Relaxed surfaces of MnTaNbO6 (P21212)

Miller indices refer to the conventional cell with roughly a = 5.1 Å, b = 14.6 Å, c = 5.9 Å. A slab's termination, or an adsorbate's site, needn't be the most stable one. Unless it was free, the lattice is the bulk crystal's, which may come from another functional.

A (011) slab (12 Mn, 12 Nb, 72 O and 12 Ta atoms), relaxed in r2SCAN+U with the first 52 atoms held:
108
Lattice="5.0861 0 0 0 15.5712 0 0 0 30.6596" pbc="T T F"
Mn 2.543 6.859 11.672
Mn 2.543 14.669 11.733
Ta 5.028 4.361 11.779
Nb 0.06 12.187 11.803
O 3.381 3.16 11.966
O 1.736 10.964 11.951
O 4.299 5.888 12.444
O 0.784 13.693 12.465
O 1.756 0.823 12.844
O 3.327 8.589 12.822
O 0.838 3.55 13.321
O 4.279 11.318 13.337
Ta 2.485 2.35 13.509
Nb 2.603 10.095 13.484
Mn 0 7.612 13.554
Mn 0 15.423 13.616
O 1.759 6.401 13.698
O 3.33 14.187 13.727
O 4.12 1.659 14.277
O 0.968 9.438 14.254
O 3.35 4.081 14.706
O 1.705 11.89 14.705
Nb 2.483 5.768 15.216
O 1.575 2.087 15.34
O 4.118 6.774 15.32
O 3.509 9.861 15.318
Ta 2.601 13.541 15.262
O 0.966 14.571 15.341
Nb 5.026 3.093 15.443
Ta 0.058 10.891 15.398
O 0.807 4.78 15.954
O 4.248 12.542 15.954
O 1.577 7.202 16.383
O 3.511 14.994 16.406
O 0.787 10.245 16.932
O 4.302 2.46 16.961
Mn 2.543 9.009 17.044
Mn 2.543 1.248 17.106
Ta 5.028 6.511 17.151
Nb 0.06 14.337 17.175
O 3.381 5.311 17.339
O 1.736 13.114 17.323
O 0.784 0.272 17.837
O 4.299 8.038 17.816
O 1.756 2.973 18.216
O 3.327 10.739 18.194
O 0.838 5.7 18.693
O 4.279 13.468 18.709
Ta 2.485 4.5 18.881
Mn 0 9.763 18.926
Nb 2.603 12.245 18.856
Mn 0 2.002 18.988
O 3.582 6.465 7.389
O 1.498 14.252 7.411
O 4.147 9.199 8.141
O 0.943 1.421 8.177
O 1.652 4.317 8.325
Nb 2.894 7.846 8.309
Mn 5.028 13.326 8.325
Ta 2.199 0.049 8.36
Mn 0.05 5.57 8.359
O 3.425 12.101 8.368
O 1.026 7.386 8.706
O 4.061 15.158 8.713
O 3.31 1.962 9.277
O 1.756 9.77 9.284
Nb 2.406 3.644 9.783
Ta 2.66 11.433 9.843
Nb 4.929 1.063 9.928
O 4.088 4.598 9.917
Ta 0.151 8.851 9.917
O 0.98 12.397 9.936
O 3.643 7.512 10.009
O 1.458 15.283 10.042
O 0.794 2.643 10.616
O 4.264 10.396 10.609
O 1.548 5.081 10.973
O 3.526 12.865 11.018
O 4.284 0.311 11.46
O 0.818 8.101 11.461
O 3.361 0.759 19.198
O 1.741 8.549 19.199
O 0.983 11.567 19.641
O 4.091 3.78 19.686
O 3.337 6.217 20.044
O 1.721 14.036 20.051
O 4.001 9.149 20.617
Ta 2.694 0.01 20.742
O 1.1 1.349 20.651
O 1.545 4.263 20.742
Nb 2.386 7.797 20.732
O 3.523 12.035 20.724
Ta 0.117 12.999 20.817
Nb 4.949 5.217 20.877
O 0.767 6.899 21.383
O 4.299 14.662 21.376
O 1.518 9.274 21.947
O 3.569 1.475 21.954
Mn 2.593 3.29 22.3
O 4.195 4.544 22.335
Ta 4.743 8.812 22.3
Mn 2.485 11.106 22.335
O 0.882 12.331 22.292
Nb 0.351 1.015 22.35
O 3.486 7.44 22.483
O 1.604 15.233 22.519
O 4.041 10.18 23.248
O 1.039 2.396 23.271

A (031) slab (20 Mn, 20 Nb, 120 O and 20 Ta atoms), relaxed in r2SCAN+U with the first 72 atoms held:
180
Lattice="5.0861 0 0 0 22.5905 0 0 0 34.4563" pbc="T T F"
O 4.12 1.597 13.917
O 0.807 5.14 13.908
O 0.968 12.876 13.9
O 4.248 16.415 13.919
O 4.299 8.892 13.996
O 0.784 20.214 14.006
Ta 5.028 7.232 14.137
Nb 0.06 18.575 14.14
Mn 0 10.937 14.153
Ta 0.058 14.698 14.215
Mn 0 22.284 14.195
Nb 5.026 3.414 14.261
O 1.575 2.479 14.649
O 3.509 13.754 14.635
O 3.381 6.266 14.874
O 1.759 9.94 14.856
O 1.736 17.569 14.851
O 3.33 21.25 14.881
O 4.302 3.579 15.898
O 0.838 7.253 15.88
O 0.787 14.86 15.872
O 4.279 18.54 15.902
O 4.118 11.04 16.105
O 0.966 22.355 16.118
Nb 2.483 10.105 16.492
Ta 2.601 21.411 16.538
Mn 2.543 2.582 16.601
Ta 2.485 6.286 16.616
Mn 2.543 13.826 16.558
Nb 2.603 17.534 16.614
O 3.327 15.895 16.747
O 1.756 4.627 16.757
O 3.35 8.378 16.846
O 1.577 11.921 16.836
O 1.705 19.694 16.834
O 3.511 0.643 16.853
O 4.12 6.044 17.62
O 0.807 9.587 17.61
O 0.968 17.322 17.603
O 4.248 20.862 17.622
O 0.784 2.071 17.709
O 4.299 13.338 17.699
Nb 0.06 0.431 17.843
Ta 5.028 11.679 17.84
Mn 0 4.14 17.898
Mn 0 15.384 17.856
Ta 0.058 19.145 17.918
Nb 5.026 7.86 17.964
O 3.509 18.201 18.338
O 1.575 6.925 18.351
O 3.33 3.106 18.584
O 3.381 10.712 18.576
O 1.759 14.386 18.559
O 1.736 22.016 18.554
O 4.279 0.396 19.605
O 4.302 8.026 19.601
O 0.838 11.699 19.583
O 0.787 19.306 19.575
O 0.966 4.211 19.821
O 4.118 15.486 19.808
Ta 2.601 3.267 20.241
Nb 2.483 14.551 20.195
Mn 2.543 7.028 20.304
Ta 2.485 10.733 20.319
Mn 2.543 18.272 20.261
Nb 2.603 21.981 20.316
O 1.705 1.55 20.537
O 1.756 9.073 20.46
O 3.35 12.825 20.549
O 1.577 16.368 20.539
O 3.327 20.341 20.45
O 3.511 5.09 20.556
O 1.961 1.006 7.28
O 3.122 12.294 7.323
O 4.004 9.655 8.618
O 4.129 2.132 8.741
O 1.065 20.996 8.65
O 0.923 13.431 8.771
Nb 2.482 1.181 8.878
Ta 2.592 12.479 8.939
O 3.242 6.845 9.155
O 1.84 18.178 9.184
O 1.633 3.058 9.349
Mn 2.621 4.842 9.408
Nb 2.731 8.624 9.432
O 1.667 10.695 9.369
O 3.423 14.349 9.385
Mn 2.476 16.186 9.443
O 3.399 21.963 9.364
Ta 2.363 19.957 9.473
O 0.851 8.332 9.97
O 4.225 19.633 9.995
O 0.839 0.704 10.157
O 4.464 4.498 10.199
O 4.206 11.941 10.16
O 0.615 15.816 10.196
Ta 5.062 2.732 10.342
Ta 0.051 10.246 10.336
Nb 0.024 14.068 10.333
Nb 5.031 21.57 10.342
Mn 5.027 6.532 10.537
Mn 0.049 17.854 10.568
O 3.508 9.075 11.068
O 1.585 20.384 11.104
O 3.455 1.878 11.231
O 1.758 5.55 11.156
O 1.644 13.167 11.222
O 3.328 16.856 11.188
O 0.731 10.325 12.045
O 4.366 21.635 12.044
O 0.866 2.81 12.147
O 4.246 14.094 12.174
O 4.115 6.575 12.418
O 0.967 17.89 12.431
Nb 2.468 5.656 12.833
Ta 2.48 1.841 12.879
Mn 2.491 9.435 12.902
Nb 2.609 13.09 12.867
Ta 2.609 16.962 12.881
Mn 2.603 20.775 12.933
O 1.772 0.168 13.034
O 3.312 11.429 13.021
O 3.35 3.963 13.147
O 1.574 7.48 13.137
O 1.703 15.274 13.132
O 3.515 18.792 13.157
O 4.246 2.691 21.324
O 4.117 10.485 21.319
O 0.807 14.002 21.309
O 0.972 21.763 21.299
O 0.769 6.536 21.436
O 4.315 17.797 21.423
Mn 0.06 19.781 21.523
Ta 0.066 1.003 21.575
Nb 0.066 4.875 21.59
Mn 5.034 8.531 21.555
Nb 5.011 12.309 21.623
Ta 5.023 16.124 21.578
O 3.51 0.076 22.025
O 1.572 11.39 22.038
O 1.703 3.871 22.282
O 3.409 15.155 22.309
O 3.274 7.64 22.412
O 1.823 18.921 22.412
O 4.187 4.798 23.234
O 0.912 16.087 23.226
O 0.785 1.109 23.268
O 4.301 12.415 23.301
O 0.965 8.89 23.388
O 4.128 20.172 23.353
Mn 2.592 0.112 23.888
Mn 2.484 11.434 23.92
Nb 2.567 3.897 24.123
Ta 2.594 7.719 24.12
Ta 2.519 15.234 24.114
Nb 2.488 18.986 24.115
O 3.158 2.149 24.26
O 1.663 6.024 24.296
O 1.921 13.467 24.257
O 3.382 17.262 24.3
O 3.394 9.633 24.486
O 1.682 20.923 24.461
Mn 5.019 1.779 25.013
Nb 0.188 9.342 25.024
Mn 0.078 13.123 25.048
Ta 4.906 20.598 24.983
O 0.88 3.616 25.072
O 4.21 7.27 25.087
O 4.176 14.907 25.108
O 0.856 18.593 25.093
O 0.699 11.12 25.301
O 4.383 22.378 25.272
Ta 0.049 5.486 25.517
Nb 5.025 16.784 25.578
O 3.466 4.535 25.685
O 1.586 15.834 25.715
O 1.461 8.31 25.838
O 3.608 19.559 25.806
O 0.579 5.672 27.133
O 4.504 16.959 27.176
